Relaxed point defects in K3TiS3 (Cmce)

Each is one defect in a periodic cell, named by the atoms that it adds and removes. Nearby atoms may have rearranged, and its site needn't be the most stable one. Unless it was free, the lattice is the bulk crystal's, which may come from another functional.

Ti in place of one K atom (K23S24Ti9, charge +1, atomic moments summing to 1.7 μB), loosely relaxed in r2SCAN:
56
Lattice="9.16 -3.4451 0 0 -13.7802 0 0 -6.8901 -12.7112" pbc="T T T"
Ti 1.406 -13.906 -12.554
Ti 7.683 -17.337 -12.534
S 0.029 -19.42 -11.743
S 9.14 -15.713 -11.629
S 6.384 -11.651 -11.437
S 2.94 -8.097 -11.422
K 6.099 -21.786 -11.215
K 3.211 -11.371 -11.225
K 3.2 -18.307 -11.138
K 5.903 -14.833 -11.094
S 6.378 -18.4 -10.951
S 2.724 -14.979 -11.004
K 0.098 -9.212 -10.346
K 9.148 -20.094 -10.235
K 9.111 -16.194 -8.605
K 5.903 -11.344 -8.315
S 7.078 -8.376 -8.174
K 3.468 -7.89 -8.234
S 2.128 -18.738 -8.117
S 2.644 -11.062 -8.045
K 5.758 -17.982 -7.892
S 6.428 -14.612 -7.904
K 3.185 -14.502 -7.937
S 0.008 -15.552 -7.351
Ti 0.007 -5.805 -7.338
S 9.09 -11.755 -7.249
Ti 7.81 -6.923 -6.456
Ti 1.357 -17.257 -6.43
Ti 1.431 -10.014 -6.395
Ti 7.699 -13.502 -6.337
S 0.032 -11.628 -5.426
S 2.906 -16.184 -5.05
S 9.149 -8.404 -5.112
S 6.265 -5.863 -5.055
K 3.238 -12.541 -4.758
S 2.768 -9.093 -4.797
K 5.999 -16.042 -4.747
S 6.408 -12.586 -4.696
K 5.929 -9.305 -4.656
K 3.172 -5.852 -4.659
K 0.005 -14.678 -4.274
K 0.004 -7.771 -3.734
K 9.148 -14.725 -2.286
K 9.129 -7.924 -2.024
K 3.272 -2.541 -1.862
K 5.859 -5.99 -1.824
S 6.435 -16.174 -1.636
K 5.891 -12.787 -1.554
S 2.764 -12.601 -1.639
K 3.245 -9.309 -1.598
S 6.419 -9.403 -1.47
S 2.67 -5.986 -1.504
S 0.096 -1.552 -1.233
S 9.109 -12.055 -0.768
Ti 1.57 -13.859 -0.156
Ti 7.711 -3.593 -0.164

Ti in place of one K atom (K23S24Ti9, charge +3), loosely relaxed in r2SCAN:
56
Lattice="9.16 -3.4451 0 0 -13.7802 0 0 -6.8901 -12.7112" pbc="T T T"
Ti 1.451 -13.942 -12.556
Ti 7.624 -17.347 -12.494
S 0.017 -19.447 -11.751
S 9.157 -15.776 -11.651
S 6.331 -11.614 -11.461
S 2.909 -8.124 -11.398
K 6.05 -21.765 -11.207
K 3.187 -11.352 -11.213
K 3.19 -18.341 -11.058
K 5.874 -14.792 -11.09
S 2.727 -15.007 -11.023
S 6.359 -18.366 -10.908
K 0.022 -9.217 -10.343
K 9.144 -20.119 -10.217
K 9.108 -16.167 -8.585
K 5.79 -11.327 -8.331
K 3.373 -7.88 -8.229
S 1.971 -18.765 -8.054
S 7.035 -8.398 -8.126
S 2.655 -11.122 -8.005
K 3.201 -14.476 -7.946
S 6.475 -14.48 -7.942
K 5.827 -17.93 -7.809
S 9.131 -18.975 -7.356
Ti 9.045 -9.322 -7.307
S 0.156 -8.306 -7.231
Ti 7.804 -6.893 -6.459
Ti 1.317 -17.206 -6.385
Ti 7.723 -13.402 -6.361
Ti 1.496 -10.065 -6.347
S 9.13 -15.032 -5.437
S 2.903 -16.165 -5.076
S 0.012 -4.998 -5.14
S 6.291 -5.907 -5.01
K 5.992 -15.918 -4.749
K 3.269 -12.594 -4.741
S 6.445 -12.505 -4.729
S 2.797 -9.214 -4.707
K 3.176 -5.929 -4.713
K 5.927 -9.29 -4.636
K 9.108 -18.092 -4.253
K 0.084 -7.785 -3.709
K 0.035 -11.273 -2.286
K 9.124 -7.912 -2.047
K 3.293 -2.546 -1.884
K 5.831 -6.011 -1.822
S 6.451 -16.155 -1.65
K 5.906 -12.801 -1.603
S 2.782 -12.665 -1.605
K 3.287 -9.398 -1.55
S 2.65 -6.054 -1.511
S 6.423 -9.42 -1.415
S 0.071 -1.545 -1.192
S 9.078 -12.048 -0.695
Ti 7.662 -3.582 -0.166
Ti 1.583 -13.886 -0.131

Ti in place of one K atom (K23S24Ti9, charge -1, atomic moments summing to 1.5 μB), loosely relaxed in r2SCAN:
56
Lattice="9.16 -3.4451 0 0 -13.7802 0 0 -6.8901 -12.7112" pbc="T T T"
Ti 1.401 -13.922 -12.557
Ti 7.675 -17.345 -12.533
S 0.022 -19.367 -11.764
S 9.14 -15.743 -11.606
S 6.369 -11.616 -11.408
S 2.889 -8.125 -11.381
K 6.074 -21.864 -11.167
K 3.191 -11.353 -11.187
K 3.155 -18.394 -11.096
K 5.906 -14.799 -11.095
S 6.367 -18.458 -10.991
S 2.714 -15.054 -11.046
K 0.042 -9.168 -10.236
K 9.138 -20.158 -10.146
K 9.12 -16.14 -8.565
K 5.916 -11.323 -8.239
K 3.333 -7.898 -8.183
S 2.151 -18.702 -8.064
S 7.028 -8.35 -8.103
S 6.437 -14.594 -7.958
K 3.174 -14.539 -7.959
S 2.673 -11.129 -8.029
K 5.801 -18.043 -7.895
S 9.137 -18.921 -7.37
Ti 9.158 -9.247 -7.286
S 0.013 -8.256 -7.173
Ti 1.302 -17.196 -6.395
Ti 7.781 -13.525 -6.351
Ti 1.388 -10.09 -6.363
Ti 7.833 -6.871 -6.396
S 0.006 -11.738 -5.399
S 9.146 -8.39 -5.063
S 2.902 -16.1 -5.019
S 6.235 -5.797 -4.995
K 6.001 -16.04 -4.789
K 3.26 -12.586 -4.78
S 6.429 -12.545 -4.727
K 5.938 -9.271 -4.668
S 2.766 -9.141 -4.741
K 3.136 -5.847 -4.69
K 9.152 -18.153 -4.253
K 0.019 -7.783 -3.856
K 0.013 -11.289 -2.303
K 9.13 -7.951 -2.024
K 3.263 -2.482 -1.868
K 5.884 -5.935 -1.82
S 6.444 -16.164 -1.659
K 5.914 -12.798 -1.613
S 2.769 -12.658 -1.641
K 3.233 -9.345 -1.595
S 2.691 -5.973 -1.466
S 6.394 -9.367 -1.422
S 0.066 -1.605 -1.232
S 9.097 -12.025 -0.823
Ti 7.736 -3.586 -0.166
Ti 1.508 -13.89 -0.148

Ti in place of one K atom (K23S24Ti9, charge -3), loosely relaxed in r2SCAN:
56
Lattice="9.16 -3.4451 0 0 -13.7802 0 0 -6.8901 -12.7112" pbc="T T T"
Ti 1.414 -13.911 -12.575
Ti 7.693 -17.339 -12.55
S 0.027 -19.349 -11.798
S 9.153 -15.739 -11.606
S 6.391 -11.622 -11.413
S 2.864 -8.136 -11.379
K 6.057 -21.857 -11.175
K 3.206 -11.352 -11.176
K 3.165 -18.408 -11.11
S 2.734 -15.088 -11.086
K 5.921 -14.801 -11.101
S 6.372 -18.488 -11.029
K 9.149 -20.213 -10.077
K 0.046 -9.162 -10.105
K 9.134 -16.138 -8.555
K 5.972 -11.322 -8.195
S 7.024 -8.35 -8.171
S 2.166 -18.684 -8.119
S 2.707 -11.152 -8.057
K 3.312 -7.885 -8.134
K 3.159 -14.57 -7.968
S 6.437 -14.617 -7.99
K 5.8 -18.06 -7.903
S 9.125 -18.918 -7.371
Ti 0.004 -5.717 -7.254
S 0.035 -8.163 -7.127
Ti 1.312 -17.212 -6.401
Ti 7.856 -13.55 -6.375
Ti 1.347 -10.114 -6.386
Ti 7.802 -6.896 -6.414
S 0.022 -11.833 -5.41
S 2.95 -16.071 -5.024
S 9.136 -8.318 -5.035
S 6.158 -5.792 -5.018
K 6.024 -16.02 -4.821
K 3.278 -12.574 -4.812
S 6.446 -12.54 -4.733
K 5.953 -9.255 -4.699
S 2.765 -9.142 -4.733
K 3.078 -5.837 -4.716
K 9.146 -18.214 -4.313
K 0.018 -7.761 -3.949
K 0.03 -11.27 -2.362
K 9.143 -7.967 -2.02
K 5.909 -5.937 -1.872
K 3.266 -2.493 -1.903
S 6.443 -16.145 -1.662
K 5.934 -12.763 -1.648
S 2.785 -12.657 -1.643
K 3.231 -9.321 -1.627
S 2.739 -5.918 -1.451
S 6.383 -9.332 -1.422
S 0.058 -1.608 -1.278
S 9.116 -11.993 -0.888
Ti 1.496 -13.902 -0.169
Ti 7.748 -3.585 -0.18

Ti in place of one S atom (K24S23Ti9, charge +2), relaxed in r2SCAN:
56
Lattice="9.16 -3.4451 0 0 -13.7802 0 0 -6.8901 -12.7112" pbc="T T T"
Ti 1.393 -20.659 -12.696
Ti 7.759 -17.556 -12.662
Ti 7.74 -10.329 -12.709
Ti 1.468 -14.076 -12.616
S 9.158 -15.898 -11.778
S 6.342 -11.278 -11.157
K 5.935 -15.016 -11.088
S 2.771 -7.827 -11.117
S 6.417 -18.418 -11.032
S 2.773 -14.953 -10.971
K 3.229 -11.561 -11.03
K 5.87 -21.691 -10.895
K 3.296 -18.236 -10.897
K 9.135 -12.951 -10.469
K 0.004 -16.425 -10.006
K 0.03 -12.905 -8.726
K 0.015 -5.934 -8.654
S 6.383 -14.854 -8.051
S 2.814 -11.372 -7.982
K 5.948 -11.316 -8.044
K 3.255 -7.863 -7.984
K 5.906 -18.191 -7.876
K 3.264 -14.751 -7.877
S 2.704 -18.203 -7.801
S 6.481 -7.853 -7.808
S 9.136 -12.207 -7.448
S 0.03 -15.543 -7.094
Ti 7.687 -13.797 -6.512
Ti 1.439 -10.324 -6.494
Ti 1.494 -17.119 -6.172
Ti 7.714 -6.78 -6.185
S 9.156 -15.456 -5.729
S 0.019 -4.895 -5.246
S 6.471 -12.78 -4.819
K 3.214 -12.744 -4.813
S 2.598 -9.28 -4.794
K 5.835 -9.326 -4.811
K 5.982 -16.201 -4.736
K 3.243 -5.893 -4.716
S 2.814 -16.091 -4.579
S 6.398 -5.738 -4.615
K 0.032 -14.53 -3.868
K 9.062 -11.012 -3.946
K 9.127 -13.949 -3.275
K 0.044 -4.455 -2.159
K 5.638 -12.79 -1.669
S 2.042 -12.298 -1.667
S 6.584 -9.679 -1.676
K 3.352 -9.37 -1.702
S 7.08 -15.684 -1.615
S 2.699 -6.14 -1.556
K 5.94 -6.177 -1.538
K 3.314 -2.693 -1.475
S 9.148 -5.111 -0.904
S 0.067 -9.023 -0.594
Ti 0.008 -11.633 -0.465

Ti in place of one S atom (K24S23Ti9, charge -2), relaxed in r2SCAN:
56
Lattice="9.16 -3.4451 0 0 -13.7802 0 0 -6.8901 -12.7112" pbc="T T T"
Ti 7.734 -17.187 -12.689
Ti 8.691 -22.528 -12.399
S 0.025 -12.179 -11.712
S 6.11 -11.621 -11.23
K 3.271 -18.403 -11.051
S 6.446 -18.223 -11.076
S 2.733 -14.864 -11.147
K 3.088 -11.291 -11.055
S 2.693 -7.888 -11.1
K 5.884 -14.812 -11.026
K 5.71 -8.1 -10.906
K 9.073 -12.7 -10.535
K 0.006 -16.223 -10.406
K 0.021 -5.925 -8.817
K 9.133 -16.28 -8.669
K 5.939 -11.394 -8.099
K 3.218 -14.823 -8.013
K 3.182 -7.92 -7.996
S 2.766 -18.36 -7.862
K 5.929 -18.217 -7.918
S 6.354 -14.889 -7.899
S 2.783 -11.471 -7.885
S 6.386 -8.006 -7.791
S 0.013 -8.782 -7.407
S 0.033 -15.666 -7.328
Ti 7.713 -13.778 -6.397
Ti 1.43 -10.355 -6.377
Ti 1.482 -17.217 -6.314
Ti 7.729 -6.858 -6.291
S 9.124 -15.409 -5.481
S 0.021 -4.977 -5.315
S 2.841 -16.135 -4.777
K 3.32 -12.795 -4.798
S 6.464 -12.638 -4.816
S 2.674 -9.291 -4.721
K 5.868 -9.339 -4.735
K 3.287 -5.853 -4.716
S 6.455 -5.701 -4.732
K 6.028 -16.126 -4.552
K 9.159 -11.207 -4.057
K 0.117 -14.673 -3.932
K 0.365 -11.031 -2.647
K 0.029 -4.45 -2.283
S 2.829 -12.715 -1.729
K 5.966 -12.643 -1.618
S 6.405 -9.261 -1.581
K 5.916 -6.083 -1.558
S 2.767 -5.81 -1.598
K 3.237 -9.403 -1.51
K 3.416 -2.3 -1.54
S 6.796 -15.608 -1.414
S 9.154 -11.891 -0.961
S 0.03 -1.783 -0.973
Ti 1.384 -13.767 -0.157
Ti 7.614 -3.648 -0.075
Ti 1.452 -6.866 -0.007

Ti in place of one S atom (K24S23Ti9, charge +1, atomic moments summing to 2.3 μB), relaxed in r2SCAN:
56
Lattice="9.16 -3.4451 0 0 -13.7802 0 0 -6.8901 -12.7112" pbc="T T T"
Ti 1.316 -20.74 -12.686
Ti 7.76 -17.469 -12.694
Ti 7.821 -10.403 -12.709
Ti 1.468 -13.986 -12.635
S 9.154 -15.826 -11.77
S 6.393 -11.389 -11.163
S 6.407 -18.391 -11.085
K 5.936 -14.952 -11.096
S 2.733 -7.922 -11.111
S 2.763 -14.915 -10.991
K 3.263 -11.519 -11.036
K 5.843 -21.752 -10.928
K 3.271 -18.262 -10.923
K 9.149 -12.935 -10.438
K 9.151 -19.779 -10.109
K 0.02 -5.955 -8.811
K 0.049 -12.908 -8.726
S 6.403 -14.866 -8.048
S 2.807 -11.367 -7.967
K 5.966 -11.334 -8.048
K 3.238 -7.876 -7.982
K 5.919 -18.216 -7.903
K 3.269 -14.781 -7.888
S 2.721 -18.27 -7.813
S 6.466 -7.932 -7.835
S 9.129 -12.186 -7.391
S 0.025 -15.59 -7.166
Ti 7.699 -13.816 -6.484
Ti 1.42 -10.334 -6.462
Ti 1.478 -17.165 -6.217
Ti 7.722 -6.835 -6.24
S 9.157 -15.491 -5.706
S 0.017 -4.934 -5.258
S 6.458 -12.834 -4.779
K 3.213 -12.731 -4.752
K 5.833 -9.314 -4.81
K 5.979 -16.196 -4.676
S 2.592 -9.317 -4.746
K 3.229 -5.888 -4.71
S 6.386 -5.756 -4.687
S 2.813 -16.098 -4.634
K 0.021 -14.639 -3.994
K 9.044 -11.103 -4.015
K 9.114 -14.101 -3.182
K 0.072 -4.503 -2.21
S 6.555 -9.575 -1.689
K 3.346 -9.27 -1.658
K 5.605 -12.697 -1.597
K 5.998 -6.185 -1.572
S 2.766 -6.032 -1.531
K 3.318 -2.674 -1.49
S 2.145 -12.149 -1.39
S 6.968 -15.543 -1.343
S 0.002 -1.72 -1.053
S 0.07 -8.869 -0.7
Ti 0 -11.54 -0.265

Ti in place of one S atom (K24S23Ti9, charge -1, atomic moments summing to 0.6 μB), loosely relaxed in r2SCAN:
56
Lattice="9.16 -3.4451 0 0 -13.7802 0 0 -6.8901 -12.7112" pbc="T T T"
Ti 7.733 -17.212 -12.691
Ti 8.727 -22.392 -12.477
S 0.031 -12.214 -11.722
S 6.126 -11.616 -11.247
S 6.441 -18.221 -11.075
S 2.744 -14.889 -11.143
K 3.083 -11.259 -11.066
S 2.658 -7.851 -11.08
K 3.268 -18.37 -11.043
K 5.891 -14.82 -11.035
K 5.712 -21.797 -10.905
K 9.068 -12.731 -10.525
K 9.156 -19.637 -10.33
K 0.018 -5.934 -8.854
K 9.138 -16.288 -8.674
K 5.942 -11.364 -8.108
K 3.228 -14.814 -8.01
K 3.179 -7.886 -7.994
S 2.767 -18.333 -7.877
K 5.93 -18.205 -7.901
S 6.366 -14.876 -7.903
S 2.78 -11.462 -7.89
S 6.381 -7.984 -7.774
S 0.017 -8.791 -7.404
S 0.031 -15.658 -7.289
Ti 7.713 -13.776 -6.402
Ti 1.441 -10.358 -6.38
Ti 1.491 -17.225 -6.319
Ti 7.727 -6.866 -6.277
S 9.13 -15.414 -5.507
S 0.029 -4.992 -5.34
S 2.84 -16.176 -4.766
K 3.326 -12.83 -4.808
S 6.483 -12.664 -4.804
K 5.873 -9.351 -4.736
S 2.668 -9.304 -4.725
K 3.304 -5.867 -4.72
S 6.474 -5.726 -4.704
K 6.026 -16.138 -4.527
K 0.136 -14.681 -3.952
K 0.002 -7.754 -4.03
K 0.359 -11.034 -2.693
K 0.037 -4.45 -2.301
S 2.806 -12.743 -1.733
K 5.925 -12.625 -1.621
S 6.427 -9.293 -1.593
K 5.917 -6.106 -1.561
S 2.758 -5.843 -1.594
K 3.25 -9.418 -1.527
K 3.411 -2.311 -1.515
S 6.742 -15.608 -1.386
S 0.017 -1.776 -0.985
S 9.157 -11.925 -0.942
Ti 1.338 -13.74 -0.149
Ti 7.599 -3.643 -0.064
Ti 1.468 -6.902 0

S in place of one K atom (K23S25Ti8, charge -1), relaxed in r2SCAN:
56
Lattice="9.16 -3.4451 0 0 -13.7802 0 0 -6.8901 -12.7112" pbc="T T T"
Ti 2.31 -19.813 -12.199
S 0.054 -19.139 -11.811
S 0.092 -12.042 -11.831
S 3.556 -18.281 -11.278
S 2.995 -14.319 -11.152
S 2.791 -8.042 -11.247
S 6.405 -11.02 -11.098
K 5.924 -21.399 -10.95
S 7.237 -18.503 -11.007
K 5.697 -15.69 -10.974
K 3.265 -11.173 -11
K 9.075 -12.666 -10.661
K 0.9 -16.505 -10.476
K 9.06 -16.444 -8.841
K 8.985 -9.356 -8.635
K 5.681 -18.44 -8.243
K 3.152 -14.84 -7.953
K 5.812 -11.401 -7.977
K 3.075 -7.901 -8.014
S 6.296 -15.065 -7.892
S 2.653 -11.545 -7.885
S 6.2 -8.099 -7.801
S 2.591 -18.454 -7.689
S 9.041 -12.327 -7.488
S 9.023 -19.25 -7.433
Ti 7.596 -13.861 -6.416
Ti 1.342 -10.385 -6.394
Ti 1.291 -17.261 -6.266
Ti 7.534 -6.919 -6.323
S 9.051 -15.348 -5.35
S 8.965 -8.458 -5.28
S 6.317 -12.722 -4.857
S 2.585 -16.059 -4.775
K 3.164 -12.783 -4.793
S 2.619 -9.303 -4.805
K 5.758 -16.271 -4.701
K 3.133 -5.921 -4.672
S 6.273 -5.81 -4.744
K 5.785 -9.342 -4.634
K 9.05 -11.323 -4.157
K 8.996 -18.154 -4.14
K 0.071 -11.219 -2.31
K 9.089 -7.735 -2.302
S 2.725 -12.827 -1.717
S 2.825 -5.369 -1.624
K 3.044 -2.206 -1.602
S 6.356 -15.853 -1.476
K 5.874 -12.623 -1.511
S 6.488 -9.437 -1.491
K 5.78 -6.149 -1.427
K 3.315 -9.619 -1.277
S 0.419 -8.334 -1.131
S 8.731 -4.932 -1.09
Ti 1.658 -6.612 -0.095
Ti 7.617 -3.31 -0.078
Ti 8.051 -10.392 -0.02

S in place of one K atom (K23S25Ti8, charge -3), relaxed in r2SCAN:
56
Lattice="9.16 -3.4451 0 0 -13.7802 0 0 -6.8901 -12.7112" pbc="T T T"
Ti 7.745 -10.34 -12.651
Ti 1.726 -20.316 -12.425
S 0.169 -12.154 -11.838
S 9.026 -22.556 -11.553
S 3.43 -18.886 -11.399
S 2.792 -8.387 -11.277
S 3.082 -14.476 -11.181
S 7.343 -18.601 -11.076
K 6.115 -14.954 -11.146
S 6.466 -11.529 -11.113
K 3.364 -11.323 -11.068
K 5.876 -21.542 -10.994
K 0.067 -9.402 -10.515
K 1.192 -16.76 -10.366
K 8.963 -16.505 -8.872
K 5.339 -18.41 -8.803
K 8.875 -9.248 -8.513
K 2.993 -7.739 -8.255
K 3.154 -14.779 -7.957
S 2.538 -11.54 -7.968
K 5.731 -11.275 -8.025
S 6.295 -14.98 -7.948
S 6.113 -7.927 -7.714
S 2.507 -18.376 -7.647
S 8.992 -12.198 -7.489
S 9.044 -19.167 -7.399
Ti 1.302 -10.292 -6.473
Ti 7.561 -13.752 -6.448
Ti 7.514 -6.759 -6.267
Ti 1.253 -17.173 -6.194
S 9.017 -15.201 -5.335
S 8.897 -8.351 -5.209
S 2.646 -9.142 -5.013
S 6.268 -12.595 -4.922
K 5.823 -16.232 -4.759
S 2.632 -15.99 -4.787
K 3.136 -12.653 -4.832
K 3.225 -5.887 -4.734
K 5.767 -9.247 -4.565
S 6.37 -5.637 -4.626
K 9.042 -11.271 -4.151
K 0.01 -14.478 -3.811
K 8.996 -14.599 -2.197
K 9.156 -7.674 -2.199
S 2.426 -12.805 -1.934
S 2.875 -5.441 -1.662
K 3.178 -2.221 -1.617
S 6.409 -16.174 -1.537
S 6.526 -9.462 -1.479
K 5.929 -5.803 -1.51
S 0.521 -8.366 -1.197
K 5.453 -12.648 -1.094
K 3.321 -9.86 -0.936
S 0.164 -1.436 -0.837
Ti 8.116 -10.475 -0.07
Ti 1.745 -6.703 -0.114

S in place of one K atom (K23S25Ti8, charge -2, atomic moments summing to 0.8 μB), relaxed in r2SCAN:
56
Lattice="9.16 -3.4451 0 0 -13.7802 0 0 -6.8901 -12.7112" pbc="T T T"
Ti 2.347 -19.788 -12.138
S 0.078 -19.183 -11.812
S 0.086 -12.046 -11.839
S 3.621 -18.218 -11.245
S 2.824 -8.055 -11.202
S 2.99 -14.297 -11.134
K 5.95 -21.466 -10.993
S 7.282 -18.518 -11.006
K 5.7 -15.694 -10.994
K 3.293 -11.153 -11.006
S 6.391 -11.032 -11.025
K 9.09 -12.618 -10.745
K 0.937 -16.546 -10.488
K 9.067 -16.458 -8.87
K 8.951 -9.378 -8.697
K 5.646 -18.463 -8.3
K 5.8 -11.387 -7.985
K 3.066 -7.893 -8.043
S 6.311 -15.1 -7.885
K 3.169 -14.85 -7.946
S 2.64 -11.578 -7.867
S 6.194 -8.08 -7.798
S 2.565 -18.481 -7.68
S 9.043 -12.342 -7.519
S 9.028 -19.248 -7.436
Ti 7.594 -13.856 -6.426
Ti 1.341 -10.378 -6.399
Ti 1.282 -17.267 -6.265
Ti 7.533 -6.91 -6.324
S 9.049 -15.295 -5.297
S 8.953 -8.459 -5.273
S 6.301 -12.683 -4.905
S 2.639 -9.248 -4.859
S 2.594 -16.061 -4.797
S 6.274 -5.798 -4.751
K 3.15 -12.765 -4.749
K 3.142 -5.911 -4.672
K 5.768 -16.256 -4.642
K 5.791 -9.329 -4.635
K 9.044 -11.347 -4.151
K 9.007 -18.137 -4.147
K 9.079 -7.739 -2.296
K 0.021 -11.293 -2.187
S 2.719 -12.795 -1.722
S 2.817 -5.371 -1.63
K 2.999 -2.159 -1.573
S 6.259 -15.851 -1.499
K 5.832 -12.655 -1.493
S 6.493 -9.456 -1.5
K 5.794 -6.073 -1.361
K 3.318 -9.65 -1.274
S 8.746 -4.952 -1.161
S 0.44 -8.344 -1.138
Ti 1.661 -6.612 -0.094
Ti 7.599 -3.322 -0.09
Ti 8.063 -10.408 -0.031

S in place of one Ti atom (K24S25Ti7, charge -2), loosely relaxed in r2SCAN:
56
Lattice="9.16 -3.4451 0 0 -13.7802 0 0 -6.8901 -12.7112" pbc="T T T"
Ti 7.965 -10.379 -12.54
S 8.761 -22.198 -11.652
S 0.155 -12.439 -11.665
K 3.087 -18.371 -11.515
S 6.397 -18.258 -11.191
S 2.853 -15.05 -11.225
S 1.359 -7.07 -11.173
K 5.79 -21.673 -11.116
K 5.977 -14.882 -11.13
K 3.326 -11.659 -11.114
S 6.515 -11.45 -11.101
S 2.809 -8.692 -11.043
K 9.123 -13.076 -10.482
K 0.005 -16.143 -10.388
K 8.999 -9.369 -8.69
K 9.063 -16.298 -8.577
K 5.796 -18.244 -8.063
K 3.039 -7.788 -8.132
K 3.196 -14.894 -8.03
K 5.834 -11.269 -7.995
S 2.646 -18.279 -7.897
S 6.347 -14.934 -7.877
S 2.671 -11.62 -7.887
S 6.26 -7.93 -7.873
S 9.125 -12.287 -7.468
S 9.093 -19.1 -7.338
Ti 7.672 -13.759 -6.381
Ti 1.433 -10.338 -6.413
Ti 7.598 -6.844 -6.353
Ti 1.362 -17.217 -6.32
S 9.031 -8.409 -5.326
S 9.127 -15.185 -5.215
S 2.788 -9.088 -5.038
S 6.398 -12.528 -4.933
S 6.318 -5.644 -4.867
K 3.264 -12.722 -4.789
K 3.219 -5.841 -4.789
S 2.645 -16.137 -4.739
K 5.918 -9.306 -4.655
K 5.834 -16.122 -4.522
K 9.062 -18.083 -4.111
K 0.045 -7.854 -4.08
K 0.252 -4.353 -2.252
K 0.328 -11.555 -1.993
K 3.472 -9.27 -1.85
S 3.258 -12.301 -1.82
K 6.186 -12.924 -1.734
S 2.792 -6.022 -1.652
K 5.91 -5.711 -1.668
S 6.622 -9.092 -1.561
S 6.505 -16.273 -1.39
K 2.911 -15.28 -1.374
S 0.001 -8.545 -1.059
S 8.933 -5.079 -1.143
Ti 1.526 -7.081 -0.067
Ti 7.774 -10.38 -0.048

One K vacancy (K47S48Ti16, charge -1), relaxed in r2SCAN:
111
Lattice="0 -13.7802 0 0 -6.8901 12.7112 -18.32 0 0" pbc="T T T"
Ti -16.862 -13.759 0.025
Ti -1.409 -6.929 -0.001
S -0.068 -12.266 1.007
S -9.093 -8.808 0.982
S -0.038 -5.295 0.966
S -9.141 -1.944 1.013
S -11.788 -11.465 1.493
S -6.331 -11.452 1.53
S -11.882 -4.608 1.543
S -6.374 -4.605 1.511
S -15.597 -1.21 1.515
S -2.787 -1.167 1.503
S -2.62 -8.073 1.584
K -12.394 -8.033 1.64
K -5.821 -7.944 1.626
S -15.509 -7.698 1.582
K -3.212 -4.501 1.615
K -15.058 -4.423 1.639
K -12.452 -0.958 1.618
K -5.919 -1.041 1.622
K -3.142 -11.346 1.678
K -9.081 -12.885 2.227
K -17.964 -9.497 2.216
K -9.124 -5.996 2.248
K -0.022 -2.504 2.255
K -18.281 -6.004 4.014
K -18.272 -12.811 4.08
K -9.179 -9.448 4.057
K -9.191 -2.541 4.078
K -15.107 -14.782 4.643
K -12.493 -11.427 4.56
K -3.227 -14.813 4.676
K -5.928 -11.373 4.69
K -15.073 -7.959 4.715
K -3.201 -7.937 4.699
K -12.401 -4.503 4.692
K -5.906 -4.49 4.676
S -11.936 -14.926 4.802
S -6.416 -14.92 4.786
S -11.908 -8.035 4.809
S -6.407 -8.018 4.78
S -15.561 -4.56 4.821
S -2.727 -4.574 4.772
S -15.581 -11.477 4.916
S -2.773 -11.515 4.864
S -18.31 -15.675 5.333
S -9.175 -12.278 5.306
S -0.017 -8.838 5.302
S -9.159 -5.381 5.322
Ti -10.636 -13.801 6.342
Ti -7.712 -13.799 6.334
Ti -7.692 -6.905 6.339
Ti -1.452 -3.441 6.33
Ti -16.858 -17.219 6.361
Ti -16.881 -10.331 6.398
Ti -1.47 -10.345 6.369
Ti -10.612 -6.915 6.353
S -0.01 -4.985 7.341
S -9.167 -15.329 7.36
S -0.025 -11.859 7.426
S -9.141 -8.443 7.362
S -2.753 -16.121 7.889
S -11.927 -12.695 7.895
S -6.412 -12.671 7.87
S -15.58 -9.167 7.903
S -2.756 -9.187 7.9
S -11.909 -5.804 7.904
S -6.387 -5.778 7.871
S -15.603 -16.158 7.976
K -12.455 -16.219 8.004
K -5.918 -16.223 7.978
K -15.1 -12.803 7.995
K -3.226 -12.792 7.989
K -12.429 -9.361 7.981
K -5.923 -9.326 7.984
K -15.086 -5.879 7.955
K -3.219 -5.875 7.968
K -9.169 -18.173 8.595
K -18.317 -14.713 8.641
K -9.185 -11.286 8.598
K -18.307 -7.789 8.659
K -18.309 -18.146 10.415
K -9.141 -14.729 10.435
K -9.182 -7.836 10.44
K -0.04 -11.241 10.462
S -15.634 -19.669 11.047
K -5.899 -19.679 11.043
K -5.92 -12.782 11.03
K -12.474 -19.628 11.101
S -2.747 -19.568 11.115
S -11.888 -16.151 11.129
K -3.196 -16.233 11.081
S -6.349 -16.098 11.136
K -12.435 -12.811 11.09
S -15.577 -12.539 11.12
K -3.222 -9.352 11.062
K -15.102 -9.273 11.064
S -6.399 -9.239 11.144
S -2.753 -12.758 11.153
S -11.91 -9.241 11.166
K -15.074 -16.463 11.422
S -9.059 -18.772 11.652
S -18.217 -15.313 11.704
S -9.151 -11.888 11.668
S -18.307 -8.429 11.706
Ti -10.535 -17.243 12.661
Ti -7.626 -17.23 12.69
Ti -16.836 -13.668 12.676
Ti -10.609 -10.361 12.709
Ti -7.687 -10.366 12.694
Ti -1.477 -6.915 12.682
